Relaxed point defects in HfSn3O8 (Cmmm)

Each is one defect in a periodic cell, named by the atoms that it adds and removes. Nearby atoms may have rearranged, and its site needn't be the most stable one. Unless it was free, the lattice is the bulk crystal's, which may come from another functional.

One interstitial Hf atom (Hf9O64Sn24, charge +4), loosely relaxed in r2SCAN:
97
Lattice="6.7752 -6.752 -6.4165 6.7752 6.752 -6.4165 6.7752 -6.752 6.4165" pbc="T T T"
O 13.589 -1.318 -11.188
O 11.507 0.024 -9.629
O 10.142 -2.049 -8.077
O 13.589 -1.317 -8.069
O 10.154 -4.67 -7.961
O 16.982 -4.629 -7.975
Sn 13.523 -3.333 -8.011
Sn 10.179 0.014 -8.05
O 10.213 2.074 -7.982
Hf 10.141 -3.267 -6.456
O 11.518 -0.115 -6.464
O 8.051 -3.31 -6.389
O 12.209 -3.256 -6.379
O 14.861 -3.319 -6.439
Hf 6.816 -0.09 -6.444
Hf 13.594 -0.1 -6.399
O 8.898 -0.047 -6.389
O 8.086 3.432 -6.4
Hf 6.819 6.651 -6.442
O 10.184 -4.767 -4.993
Sn 10.191 -6.824 -4.852
O 6.746 -5.499 -4.862
O 13.571 -5.452 -4.887
O 16.989 -4.68 -4.86
Sn 6.645 -3.514 -4.886
Sn 10.315 0.143 -4.892
O 6.738 1.359 -4.934
O 10.209 2.122 -4.865
O 13.55 -8.064 -4.761
Sn 16.956 -6.739 -4.793
Sn 13.595 -3.385 -4.834
O 13.567 -1.329 -4.757
Sn 6.748 3.419 -4.829
O 9.987 -2.064 -4.646
O 7.015 -1.322 -4.611
Sn 6.802 -6.742 -3.212
Sn 13.579 -6.698 -3.213
O 15.628 -6.673 -3.213
O 8.894 -6.64 -3.211
O 11.476 -6.48 -3.21
Sn 10.425 -4.013 -3.204
O 8.114 -3.675 -3.214
O 14.877 -3.465 -3.213
O 5.469 -3.392 -3.212
O 12.294 -3.427 -3.211
Sn 16.924 -3.409 -3.212
Hf 8.565 -1.736 -3.218
O 4.656 0.046 -3.211
O 11.487 0.023 -3.212
O 8.858 0.254 -3.21
Sn 6.591 0.397 -3.21
O 5.446 3.247 -3.211
O 8.07 3.275 -3.212
Sn 10.147 3.349 -3.212
O 9.989 -2.083 -1.793
O 7.016 -1.321 -1.817
O 10.162 -8.822 -1.66
O 13.55 -8.063 -1.662
O 3.373 -2.044 -1.667
O 13.571 -1.329 -1.667
Sn 13.543 -10.134 -1.63
Sn 10.19 -6.828 -1.57
O 6.749 -5.498 -1.563
Sn 13.598 -3.385 -1.59
Sn 3.36 0.02 -1.599
O 13.57 -5.452 -1.539
Sn 6.647 -3.513 -1.539
Sn 10.314 0.145 -1.535
O 6.738 1.36 -1.487
O 10.181 -4.775 -1.42
O 4.745 -0.133 -0.054
Hf 10.13 -10.028 0.026
O 12.208 -10.011 -0.038
O 11.52 -6.887 0.047
O 8.864 -6.835 -0.004
Hf 3.355 -3.276 -0.033
O 5.433 -3.258 0.028
O 8.052 -3.306 -0.036
Hf 10.141 -3.266 0.035
O 12.21 -3.256 -0.046
O 2.089 -0.077 -0.001
Hf 6.816 -0.091 0.021
O 8.9 -0.058 -0.039
O 11.517 -0.121 0.036
O 10.155 -4.669 1.538
Sn 10.136 -6.732 1.593
O 6.738 -5.445 1.553
Sn 6.767 -3.382 1.621
O 10.151 -8.797 1.661
O 3.386 -2.068 1.652
O 10.144 -2.049 1.656
Sn 6.804 -6.712 3.204
O 8.847 -6.66 3.205
O 5.442 -3.404 3.204
O 8.091 -3.44 3.204
Sn 10.145 -3.417 3.206
O 6.736 -5.446 4.856

One interstitial Hf atom (Hf9O64Sn24, charge +3, atomic moments summing to 0.8 μB), loosely relaxed in r2SCAN:
97
Lattice="6.7752 -6.752 -6.4165 6.7752 6.752 -6.4165 6.7752 -6.752 6.4165" pbc="T T T"
O 13.616 -1.315 -11.189
O 11.507 0.023 -9.628
O 10.131 -2.036 -8.07
O 13.616 -1.315 -8.067
Sn 10.179 0.025 -8.053
O 10.162 -4.665 -7.996
O 16.963 -4.627 -7.984
Sn 13.523 -3.351 -8.029
O 10.201 2.083 -7.989
Hf 10.138 -3.28 -6.456
O 11.515 -0.048 -6.477
O 18.29 -6.801 -6.363
O 15.655 -6.712 -6.41
O 8.043 -3.328 -6.387
O 12.221 -3.254 -6.398
O 14.858 -3.339 -6.45
Hf 6.822 -0.072 -6.426
Hf 13.577 -0.077 -6.406
O 8.879 0.041 -6.43
O 8.083 3.413 -6.39
Hf 6.802 6.674 -6.434
O 10.235 -4.834 -5.111
Sn 10.165 -6.859 -4.895
O 6.73 -5.479 -4.86
O 13.541 -5.443 -4.88
O 16.977 -4.67 -4.851
Sn 6.608 -3.472 -4.865
Sn 10.288 0.15 -4.9
O 6.731 1.332 -4.887
O 10.189 2.126 -4.857
O 13.535 -8.052 -4.765
Sn 16.955 -6.728 -4.787
Sn 13.602 -3.371 -4.84
O 10.019 -1.934 -4.817
O 13.552 -1.32 -4.767
Sn 6.748 3.401 -4.811
O 7.072 -1.359 -4.622
Sn 6.801 -6.729 -3.212
Sn 13.589 -6.692 -3.212
O 15.627 -6.664 -3.212
O 8.907 -6.598 -3.212
O 11.452 -6.426 -3.212
Sn 10.576 -4.289 -3.212
O 7.904 -3.664 -3.213
O 14.88 -3.453 -3.212
O 5.382 -3.355 -3.213
O 12.348 -3.425 -3.212
Sn 16.897 -3.387 -3.212
Hf 8.819 -1.936 -3.211
O 4.689 0.015 -3.212
O 8.864 0.134 -3.211
O 11.479 0.051 -3.212
Sn 6.672 0.223 -3.212
O 5.44 3.326 -3.212
O 8.082 3.28 -3.212
Sn 10.152 3.343 -3.212
O 7.073 -1.359 -1.803
O 10.154 -8.831 -1.661
O 13.534 -8.051 -1.659
O 3.344 -2.038 -1.652
O 13.551 -1.32 -1.657
Sn 13.548 -10.129 -1.628
O 6.731 -5.479 -1.564
Sn 6.607 -3.473 -1.562
Sn 13.602 -3.371 -1.583
O 10.019 -1.934 -1.606
Sn 3.373 0.028 -1.622
Sn 10.164 -6.859 -1.529
O 13.54 -5.443 -1.543
Sn 10.288 0.15 -1.523
O 6.73 1.332 -1.536
O 10.234 -4.834 -1.313
O 4.746 -0.17 -0.073
Hf 10.125 -10.047 0.036
O 12.197 -10.017 -0.048
O 8.851 -6.842 0.029
Hf 3.349 -3.294 -0.044
O 5.422 -3.264 0.038
O 8.043 -3.329 -0.04
Hf 10.139 -3.282 0.032
O 12.222 -3.254 -0.025
O 2.076 -0.09 -0.037
Hf 6.822 -0.072 0.002
O 11.52 -6.922 0.066
O 10.119 -8.79 1.644
Sn 10.148 -6.724 1.615
O 6.743 -5.437 1.56
O 10.162 -4.665 1.572
Sn 6.773 -3.377 1.619
O 10.131 -2.037 1.646
O 3.379 -2.078 1.654
Sn 6.788 -6.709 3.205
O 8.838 -6.674 3.204
O 5.443 -3.392 3.204
O 8.091 -3.411 3.204
Sn 10.149 -3.392 3.205
O 6.743 -5.437 4.849

One interstitial Sn atom (Hf8O64Sn25, charge +4), loosely relaxed in r2SCAN:
97
Lattice="6.7752 -6.752 -6.4165 6.7752 6.752 -6.4165 6.7752 -6.752 6.4165" pbc="T T T"
O 13.581 -1.316 -11.191
O 11.507 0.013 -9.628
O 10.148 -2.058 -8.066
O 13.581 -1.316 -8.065
O 10.149 -4.676 -7.959
O 16.978 -4.636 -7.985
Sn 13.522 -3.325 -8.007
Sn 10.181 0.005 -8.045
O 10.209 2.064 -7.979
Hf 10.135 -3.297 -6.452
Hf 6.82 -0.08 -6.451
O 11.522 -0.111 -6.459
O 8.053 -3.314 -6.374
O 12.206 -3.254 -6.371
O 14.86 -3.325 -6.44
O 8.901 -0.063 -6.373
Hf 13.599 -0.092 -6.399
O 8.085 3.426 -6.4
Hf 6.824 6.66 -6.441
O 6.751 -5.496 -4.853
O 13.581 -5.455 -4.881
O 10.212 -4.753 -4.946
O 16.984 -4.688 -4.861
Sn 6.635 -3.514 -4.884
Sn 10.321 0.133 -4.883
O 6.737 1.37 -4.94
O 10.205 2.115 -4.854
O 13.577 -8.071 -4.773
Sn 10.205 -6.811 -4.836
Sn 16.956 -6.747 -4.794
Sn 13.603 -3.387 -4.832
O 13.578 -1.328 -4.762
Sn 6.747 3.428 -4.833
O 9.987 -2.066 -4.604
O 6.973 -1.313 -4.601
Sn 6.804 -6.747 -3.212
O 8.89 -6.657 -3.212
Sn 13.583 -6.714 -3.212
O 15.632 -6.688 -3.212
O 11.505 -6.591 -3.211
Sn 10.404 -3.837 -3.212
O 8.099 -3.632 -3.212
O 14.885 -3.461 -3.211
O 5.457 -3.402 -3.212
O 12.32 -3.435 -3.211
Sn 16.922 -3.415 -3.211
Sn 8.484 -1.694 -3.212
O 11.5 0.023 -3.212
O 4.633 0.053 -3.211
O 8.859 0.247 -3.212
Sn 6.552 0.439 -3.211
O 5.445 3.227 -3.212
O 8.066 3.276 -3.212
Sn 10.149 3.364 -3.211
O 9.987 -2.068 -1.82
O 6.973 -1.313 -1.823
O 13.576 -8.071 -1.65
O 3.374 -2.052 -1.66
O 13.578 -1.328 -1.66
Sn 13.547 -10.135 -1.627
O 10.151 -8.818 -1.65
Sn 10.205 -6.811 -1.587
O 6.75 -5.497 -1.571
Sn 13.603 -3.387 -1.591
Sn 3.352 0.008 -1.59
O 13.58 -5.456 -1.541
O 10.211 -4.754 -1.477
Sn 6.634 -3.516 -1.541
Sn 10.322 0.135 -1.541
O 6.738 1.37 -1.482
O 8.052 -3.314 -0.051
O 12.206 -3.254 -0.052
O 4.749 -0.127 -0.052
O 8.903 -0.066 -0.051
Hf 10.13 -10.039 0.018
O 12.207 -10.023 -0.042
O 11.524 -6.878 0.046
O 8.868 -6.811 -0.021
Hf 3.354 -3.289 -0.024
O 5.432 -3.27 0.034
Hf 10.135 -3.297 0.028
O 2.093 -0.057 0.015
Hf 6.82 -0.078 0.029
O 11.521 -0.111 0.036
O 10.149 -4.675 1.536
Sn 10.127 -6.743 1.584
O 6.746 -5.444 1.555
Sn 6.772 -3.383 1.62
O 3.376 -2.066 1.643
O 10.149 -2.059 1.643
O 10.151 -8.804 1.654
Sn 6.81 -6.715 3.205
O 8.846 -6.669 3.205
O 5.448 -3.394 3.204
O 8.096 -3.443 3.204
Sn 10.145 -3.416 3.206
O 6.745 -5.444 4.854

One interstitial Sn atom (Hf8O64Sn25, charge +2), loosely relaxed in r2SCAN:
97
Lattice="6.7752 -6.752 -6.4165 6.7752 6.752 -6.4165 6.7752 -6.752 6.4165" pbc="T T T"
O 13.577 -1.299 -11.223
O 12.22 -3.366 -9.627
O 14.867 -3.367 -9.628
O 11.488 0.021 -9.628
O 10.158 -4.685 -8.056
O 10.148 -2.038 -8.057
O 16.901 -4.634 -8.04
Sn 13.53 -3.361 -8.037
O 13.577 -1.299 -8.033
Sn 10.161 0.015 -8.048
O 10.166 2.076 -8.024
Hf 10.154 -3.36 -6.476
O 14.882 -3.359 -6.467
O 8.831 0.133 -6.467
O 11.499 0.102 -6.491
Hf 13.543 -6.739 -6.42
O 18.273 -6.652 -6.35
O 15.605 -6.618 -6.373
O 8.061 -3.374 -6.411
O 12.245 -3.346 -6.411
O 8.106 3.393 -6.372
O 10.201 -4.861 -5.099
O 10.106 -1.859 -5.095
Sn 10.088 -6.876 -4.925
Sn 6.652 -3.39 -4.858
Sn 13.652 -3.332 -4.856
Sn 10.225 0.156 -4.927
O 13.518 -8.039 -4.793
Sn 16.937 -6.737 -4.792
O 6.782 -5.428 -4.815
O 13.487 -5.402 -4.809
O 16.943 -4.676 -4.815
O 6.831 -1.322 -4.803
O 13.52 -1.294 -4.813
O 6.787 1.316 -4.796
O 10.126 2.118 -4.799
Sn 6.754 3.391 -4.802
Sn 10.155 -10.114 -3.211
O 12.216 -10.109 -3.212
O 14.865 -10.11 -3.212
Sn 16.93 -10.114 -3.211
Sn 6.776 -6.733 -3.212
O 8.883 -6.691 -3.212
Sn 13.597 -6.726 -3.212
O 15.621 -6.705 -3.212
O 11.434 -6.475 -3.211
Sn 10.823 -4.451 -3.211
O 5.381 -3.35 -3.212
O 7.866 -3.421 -3.212
O 14.925 -3.366 -3.211
O 12.439 -3.32 -3.211
Sn 9.459 -2.257 -3.213
O 8.871 -0.235 -3.212
O 4.685 -0.016 -3.211
Sn 6.707 0.011 -3.212
O 11.425 -0.025 -3.211
Sn 13.532 0.012 -3.212
Sn 13.553 -10.115 -1.622
O 10.181 -8.838 -1.625
O 13.518 -8.039 -1.631
O 6.782 -5.428 -1.608
O 13.487 -5.402 -1.614
Sn 6.652 -3.39 -1.566
Sn 13.652 -3.333 -1.565
O 3.364 -2.045 -1.607
O 6.831 -1.321 -1.62
O 13.521 -1.294 -1.61
Sn 3.37 0.014 -1.63
O 6.788 1.317 -1.628
Sn 10.087 -6.876 -1.499
Sn 10.223 0.157 -1.497
O 10.2 -4.861 -1.324
O 10.102 -1.859 -1.329
O 12.2 -10.111 -0.053
Hf 3.378 -3.36 -0.053
O 2.035 -0.071 -0.072
O 4.704 -0.104 -0.052
Hf 13.542 -13.491 -0.003
Hf 10.153 -10.112 0.047
O 11.479 -6.857 0.045
Hf 6.767 -6.739 -0.004
Hf 13.543 -6.74 -0.004
O 5.425 -3.36 0.045
O 8.061 -3.375 -0.013
O 12.244 -3.345 -0.012
O 8.81 -6.824 0.065
Hf 10.153 -3.36 0.053
O 10.14 -8.797 1.601
Sn 10.146 -6.738 1.624
O 6.731 -5.424 1.608
O 10.159 -4.685 1.633
Sn 6.778 -3.363 1.615
O 3.407 -2.086 1.619
O 10.148 -2.038 1.634
Sn 10.153 -10.111 3.205
O 8.819 -6.743 3.205
O 6.731 -5.424 4.802

One interstitial Sn atom (Hf8O64Sn25, charge +3, atomic moments summing to 0.9 μB), loosely relaxed in r2SCAN:
97
Lattice="6.7752 -6.752 -6.4165 6.7752 6.752 -6.4165 6.7752 -6.752 6.4165" pbc="T T T"
O 13.583 -1.313 -11.188
O 11.506 0.016 -9.628
O 10.152 -2.058 -8.068
O 13.584 -1.313 -8.068
O 10.153 -4.674 -7.959
O 16.978 -4.635 -7.983
Sn 13.522 -3.321 -8.003
Sn 10.18 0.006 -8.044
O 10.203 2.064 -7.975
O 11.525 -0.102 -6.468
O 8.058 -3.321 -6.389
Hf 10.134 -3.293 -6.445
O 14.863 -3.318 -6.436
O 12.205 -3.24 -6.37
Hf 6.82 -0.085 -6.445
O 8.896 -0.056 -6.388
Hf 13.598 -0.092 -6.397
O 8.088 3.434 -6.404
Hf 6.823 6.659 -6.443
O 10.225 -4.767 -4.968
O 6.726 1.384 -4.962
O 6.751 -5.497 -4.857
O 13.577 -5.458 -4.881
O 16.978 -4.688 -4.864
Sn 6.634 -3.51 -4.886
Sn 10.32 0.129 -4.886
O 10.203 2.117 -4.857
O 13.575 -8.072 -4.771
Sn 10.205 -6.813 -4.838
Sn 16.955 -6.746 -4.796
Sn 13.601 -3.391 -4.832
O 13.581 -1.331 -4.763
Sn 6.747 3.431 -4.837
O 9.986 -2.057 -4.615
O 6.972 -1.322 -4.611
Sn 6.806 -6.738 -3.212
O 8.89 -6.654 -3.212
Sn 13.581 -6.714 -3.212
O 15.631 -6.688 -3.212
O 11.505 -6.601 -3.212
Sn 10.399 -3.855 -3.211
O 8.092 -3.635 -3.212
O 14.888 -3.463 -3.211
O 5.443 -3.41 -3.212
O 12.324 -3.446 -3.211
Sn 16.922 -3.414 -3.211
Sn 8.483 -1.693 -3.212
O 11.512 0.032 -3.212
O 4.631 0.063 -3.211
O 8.862 0.252 -3.212
Sn 6.558 0.458 -3.211
O 5.447 3.231 -3.211
O 8.064 3.274 -3.211
Sn 10.148 3.357 -3.211
O 9.987 -2.058 -1.81
O 6.972 -1.322 -1.812
O 10.147 -8.819 -1.652
O 13.575 -8.072 -1.652
O 3.372 -2.049 -1.659
O 13.581 -1.331 -1.66
Sn 13.548 -10.137 -1.629
Sn 10.205 -6.813 -1.585
O 6.751 -5.497 -1.566
Sn 13.6 -3.391 -1.591
Sn 3.355 0.011 -1.591
O 13.577 -5.458 -1.542
O 10.225 -4.767 -1.455
Sn 6.635 -3.51 -1.538
Sn 10.321 0.13 -1.538
O 6.726 1.385 -1.461
O 12.204 -10.03 -0.051
O 12.205 -3.241 -0.053
O 4.749 -0.14 -0.054
Hf 10.131 -10.04 0.02
O 11.524 -6.892 0.047
O 8.866 -6.817 -0.017
Hf 3.356 -3.288 -0.026
O 5.429 -3.277 0.043
O 8.057 -3.321 -0.035
Hf 10.134 -3.293 0.022
O 2.091 -0.065 0.011
Hf 6.82 -0.084 0.022
O 8.896 -0.058 -0.035
O 11.525 -0.103 0.044
O 10.153 -4.673 1.536
Sn 10.13 -6.74 1.585
O 6.751 -5.443 1.551
Sn 6.774 -3.384 1.621
O 3.372 -2.068 1.646
O 10.152 -2.059 1.646
O 10.148 -8.801 1.652
Sn 6.809 -6.716 3.205
O 8.843 -6.668 3.205
O 5.448 -3.396 3.204
O 8.098 -3.443 3.204
Sn 10.148 -3.417 3.205
O 6.751 -5.443 4.858

O in place of one Hf atom (Hf7O65Sn24, charge -2), loosely relaxed in r2SCAN:
96
Lattice="6.7752 -6.752 -6.4165 6.7752 6.752 -6.4165 6.7752 -6.752 6.4165" pbc="T T T"
O 13.516 -1.457 -10.975
Sn 13.518 0.024 -9.715
O 11.441 0.034 -9.598
Sn 10.169 3.364 -9.632
O 10.122 -4.714 -8.01
O 16.951 -4.68 -8.024
Sn 13.536 -3.361 -8.013
O 10.164 -2.073 -8.026
O 13.532 -1.316 -8.01
Sn 10.141 -0.01 -8.029
O 10.135 2.053 -8.013
O 7.319 6.061 -6.753
O 11.366 -6.735 -6.411
Hf 13.52 -6.714 -6.412
O 15.541 -6.729 -6.409
Hf 10.131 -3.377 -6.423
O 12.22 -3.362 -6.392
O 14.854 -3.367 -6.401
O 8.092 -3.296 -6.428
Hf 6.781 -0.074 -6.397
O 8.849 -0.024 -6.405
O 11.465 -0.016 -6.417
Hf 13.542 -0.008 -6.45
O 8.103 3.303 -6.396
Hf 10.159 3.371 -6.42
O 13.504 -8.046 -4.835
Sn 10.078 -6.773 -4.796
Sn 16.987 -6.759 -4.845
O 13.49 -5.403 -4.798
O 10.118 -4.713 -4.818
O 16.917 -4.679 -4.806
Sn 6.778 -3.44 -4.816
Sn 13.545 -3.33 -4.795
O 10.177 -2.078 -4.806
O 6.786 -1.339 -4.787
O 13.561 -1.268 -4.766
Sn 10.175 -0.013 -4.798
O 6.772 1.295 -4.83
O 10.192 2.049 -4.819
Sn 6.764 3.374 -4.781
O 6.852 -5.384 -4.725
O 12.204 -10.041 -3.251
O 14.873 -10.067 -3.245
O 8.845 -6.756 -3.181
O 11.473 -6.753 -3.227
Sn 13.545 -6.761 -3.221
O 15.605 -6.755 -3.235
Sn 10.154 -3.384 -3.201
O 14.868 -3.398 -3.195
O 5.441 -3.336 -3.192
O 8.107 -3.298 -3.18
O 12.243 -3.32 -3.159
O 4.722 -0.004 -3.247
Sn 6.795 0.004 -3.203
O 8.859 0.008 -3.186
O 11.493 -0.047 -3.206
O 5.417 3.245 -3.164
O 8.106 3.247 -3.165
Sn 10.152 3.369 -3.205
Sn 3.397 -0.016 -1.683
Sn 13.531 -10.142 -1.611
O 10.143 -8.81 -1.604
O 13.549 -8.074 -1.626
Sn 10.166 -6.754 -1.612
O 13.551 -5.48 -1.596
O 6.767 -5.426 -1.593
O 10.178 -4.696 -1.596
Sn 13.584 -3.45 -1.566
Sn 6.774 -3.369 -1.608
O 3.393 -2.075 -1.629
O 10.145 -2.07 -1.622
O 6.718 -1.295 -1.589
O 13.899 -1.305 -1.613
Sn 10.205 0.004 -1.56
O 6.72 1.32 -1.597
O 2.013 -0.198 -0.145
Hf 10.178 -10.142 -0.001
O 12.221 -10.042 0.006
O 8.845 -6.756 -0.019
O 11.486 -6.773 -0.017
O 12.247 -3.383 -0.019
O 5.447 -3.346 -0.011
O 8.096 -3.338 -0.01
Hf 10.177 -3.328 -0.002
O 11.415 -0.06 -0.002
O 6.763 -5.392 1.543
O 10.137 -8.808 1.603
Sn 10.164 -6.753 1.566
O 10.165 -4.698 1.571
Sn 6.77 -3.346 1.586
O 3.337 -2.069 1.605
O 10.155 -2.082 1.627
O 8.861 -6.718 3.152
Sn 6.78 -6.607 3.22
Sn 10.15 -3.401 3.204
O 6.743 -5.332 4.681

O in place of one Hf atom (Hf7O65Sn24, charge -4), loosely relaxed in r2SCAN:
96
Lattice="6.7752 -6.752 -6.4165 6.7752 6.752 -6.4165 6.7752 -6.752 6.4165" pbc="T T T"
O 13.568 -1.453 -11.096
Sn 13.548 -0.01 -9.777
Sn 10.162 -3.37 -9.61
O 11.464 -0.006 -9.597
Sn 10.148 3.378 -9.599
O 10.177 -4.649 -8.006
O 16.951 -4.65 -8.006
Sn 13.547 -3.361 -7.989
O 10.163 -2.046 -8
O 13.554 -1.312 -8.041
Sn 10.161 0.005 -8.019
O 10.2 2.057 -7.992
Hf 13.553 -0.012 -6.475
O 8.888 -6.679 -6.406
Hf 13.545 -6.697 -6.404
O 15.585 -6.733 -6.406
O 18.203 -6.716 -6.391
Hf 10.144 -3.386 -6.393
O 12.232 -3.372 -6.383
O 14.869 -3.387 -6.387
O 8.101 -3.264 -6.393
Hf 6.776 -0.038 -6.37
O 8.846 -0.01 -6.397
O 11.469 0.013 -6.412
Hf 10.129 3.395 -6.397
O 8.12 3.119 -6.342
O 13.569 -1.279 -4.915
O 13.557 -8.032 -4.805
Sn 10.088 -6.739 -4.843
Sn 17 -6.736 -4.834
O 13.53 -5.405 -4.805
O 10.159 -4.657 -4.779
O 16.959 -4.655 -4.786
Sn 6.771 -3.413 -4.79
Sn 13.554 -3.31 -4.752
O 10.205 -2.041 -4.787
O 6.782 -1.333 -4.771
Sn 10.162 0.012 -4.788
O 6.771 1.267 -4.76
O 10.203 2.065 -4.796
Sn 6.776 3.361 -4.77
O 6.76 -5.344 -4.705
Sn 10.161 -10.117 -3.193
O 14.875 -10.07 -3.228
O 12.221 -10.048 -3.232
O 11.476 -6.752 -3.224
O 8.859 -6.741 -3.183
Sn 13.548 -6.726 -3.213
O 15.619 -6.742 -3.217
O 14.884 -3.612 -3.179
O 12.217 -3.517 -3.173
Sn 10.169 -3.368 -3.184
O 5.427 -3.271 -3.165
O 8.117 -3.285 -3.167
O 4.7 -0.024 -3.162
Sn 6.777 -0.021 -3.161
O 8.856 -0.004 -3.16
O 11.472 0.085 -3.225
O 5.436 3.291 -3.15
O 8.115 3.273 -3.146
O 13.72 -1.476 -2.488
Sn 13.546 -10.111 -1.58
O 10.148 -8.794 -1.586
O 13.555 -8.056 -1.608
Sn 10.166 -6.741 -1.607
O 13.53 -5.502 -1.574
O 6.77 -5.426 -1.637
O 10.144 -4.688 -1.579
Sn 6.773 -3.38 -1.598
O 3.299 -2.065 -1.598
O 10.218 -2.06 -1.599
O 6.782 -1.313 -1.565
Sn 3.301 0.023 -1.561
Sn 10.248 0.023 -1.55
O 6.766 1.33 -1.589
Sn 13.547 -3.468 -1.532
O 13.512 -1.54 -0.997
Hf 10.178 -10.128 0.024
O 12.22 -9.994 0.027
O 11.481 -6.775 0.017
O 8.859 -6.723 -0.001
O 5.446 -3.328 -0.002
O 8.101 -3.34 -0.001
Hf 10.197 -3.345 0.02
O 4.731 -0.008 0.005
O 12.204 -3.617 0.083
O 6.762 -5.347 1.506
O 10.094 -8.789 1.636
Sn 10.17 -6.73 1.623
O 10.148 -4.677 1.61
Sn 6.775 -3.305 1.589
O 3.365 -2.069 1.624
O 10.161 -2.065 1.631
O 8.875 -6.566 3.174
Sn 6.775 -6.444 3.203
O 6.741 -5.304 4.772

O in place of one Hf atom (Hf7O65Sn24, charge -1, atomic moments summing to 0.9 μB), loosely relaxed in r2SCAN:
96
Lattice="6.7752 -6.752 -6.4165 6.7752 6.752 -6.4165 6.7752 -6.752 6.4165" pbc="T T T"
O 13.562 -1.441 -11.088
O 11.46 0.009 -9.614
Sn 10.167 3.371 -9.628
O 13.538 -1.306 -8.059
O 10.127 -4.719 -8.014
O 16.93 -4.68 -8.027
Sn 13.539 -3.359 -8.014
O 10.167 -2.078 -8.03
Sn 10.151 -0.014 -8.034
O 10.139 2.052 -8.018
Hf 13.543 -0.012 -6.461
O 11.342 -6.74 -6.413
Hf 13.523 -6.711 -6.414
O 15.536 -6.73 -6.412
Hf 10.135 -3.373 -6.421
O 14.849 -3.352 -6.402
Hf 16.95 -3.393 -6.417
O 8.093 -3.308 -6.428
O 12.224 -3.349 -6.397
Hf 6.785 -0.105 -6.4
O 8.854 -0.035 -6.41
O 11.469 -0.02 -6.421
O 8.101 3.313 -6.4
Hf 10.169 3.362 -6.419
O 13.491 -8.045 -4.836
Sn 10.124 -6.768 -4.763
Sn 16.981 -6.756 -4.849
O 6.857 -5.402 -4.757
O 13.488 -5.4 -4.793
O 10.13 -4.714 -4.814
O 16.901 -4.678 -4.799
Sn 6.777 -3.45 -4.816
Sn 13.543 -3.327 -4.79
O 10.18 -2.08 -4.804
O 6.786 -1.353 -4.782
O 13.555 -1.266 -4.764
Sn 10.176 -0.016 -4.799
O 6.777 1.273 -4.83
O 10.181 2.048 -4.817
Sn 6.768 3.325 -4.798
Sn 6.754 -6.707 -3.304
O 12.208 -10.077 -3.244
O 14.868 -10.083 -3.241
O 8.847 -6.765 -3.185
O 11.485 -6.753 -3.205
Sn 13.556 -6.767 -3.22
O 15.614 -6.758 -3.235
O 5.441 -3.351 -3.194
Sn 10.151 -3.382 -3.196
O 14.857 -3.352 -3.171
O 8.103 -3.316 -3.183
O 4.723 -0.004 -3.249
Sn 6.798 -0.013 -3.202
O 8.86 0.003 -3.187
O 11.498 -0.042 -3.204
O 5.431 3.309 -3.191
O 8.096 3.289 -3.185
Sn 10.154 3.369 -3.206
O 12.245 -3.31 -3.146
Sn 3.402 -0.017 -1.69
Sn 13.534 -10.151 -1.608
O 10.145 -8.813 -1.607
O 13.551 -8.087 -1.633
Sn 10.165 -6.758 -1.599
O 13.56 -5.496 -1.591
O 6.77 -5.426 -1.597
O 10.175 -4.7 -1.596
Sn 13.572 -3.477 -1.559
Sn 6.773 -3.369 -1.61
O 3.386 -2.067 -1.616
O 10.142 -2.071 -1.617
O 6.712 -1.296 -1.584
Sn 10.199 0.004 -1.563
O 6.712 1.325 -1.606
O 13.88 -1.257 -1.493
O 0.51 -0.498 -0.298
O 1.961 -0.2 -0.116
O 12.222 -10.058 0.002
O 8.842 -6.764 -0.014
O 11.489 -6.78 -0.012
O 5.449 -3.353 -0.01
O 12.244 -3.394 -0.014
O 8.09 -3.34 -0.009
Hf 10.164 -3.334 -0.002
O 11.415 -0.048 -0.003
O 6.766 -5.395 1.531
O 10.139 -8.811 1.605
Sn 10.165 -6.757 1.568
O 10.167 -4.702 1.579
Sn 6.77 -3.347 1.588
O 3.343 -2.062 1.6
O 10.15 -2.081 1.622
O 8.851 -6.739 3.161
Sn 6.777 -6.604 3.198
Sn 10.146 -3.397 3.201
O 6.772 -5.358 4.696
